Relaxed surfaces of OLi2 (Fm-3m)

Miller indices refer to the conventional cell with roughly a = 4.6 Å. A slab's termination, or an adsorbate's site, needn't be the most stable one. Unless it was free, the lattice is the bulk crystal's, which may come from another functional.

A (111) slab (12 Li and 6 O atoms), relaxed in r2SCAN+rVV10:
18
Lattice="3.2334 0 0 -1.6167 2.8002 0 0 0 28.5804" pbc="T T F"
Li 1.617 0.933 7.073
O 0 0 7.699
Li 0 1.867 8.362
Li 0 0 9.68
O 0 1.867 10.338
Li 1.617 0.933 10.997
Li 0 1.867 12.314
O 1.617 0.933 12.973
Li 0 0 13.631
Li 1.617 0.933 14.949
O 0 0 15.608
Li 0 1.867 16.266
Li 0 0 17.583
O 0 1.867 18.242
Li 1.617 0.933 18.9
Li 0 1.867 20.218
O 1.617 0.933 20.881
Li 0 0 21.507

A (111) slab (16 Li and 8 O atoms), relaxed in r2SCAN+rVV10 with the first 6 atoms held:
24
Lattice="3.2334 0 0 -1.6167 2.8002 0 0 0 33.8605" pbc="T T F"
Li 1.617 0.933 14.95
O 0 0 15.61
Li 0 1.867 16.27
Li 0 0 17.59
O 0 1.867 18.25
Li 1.617 0.933 18.91
Li 1.617 0.933 7.073
O 0 0 7.699
Li 0 1.867 8.362
Li 0 0 9.68
O 0 1.867 10.338
Li 1.617 0.933 10.997
Li 0 1.867 12.314
O 1.617 0.933 12.973
Li 0 0 13.631
Li 0 1.867 20.229
O 1.617 0.933 20.888
Li 0 0 21.546
Li 1.617 0.933 22.863
O 0 0 23.522
Li 0 1.867 24.18
Li 0 0 25.498
O 0 1.867 26.161
Li 1.617 0.933 26.787
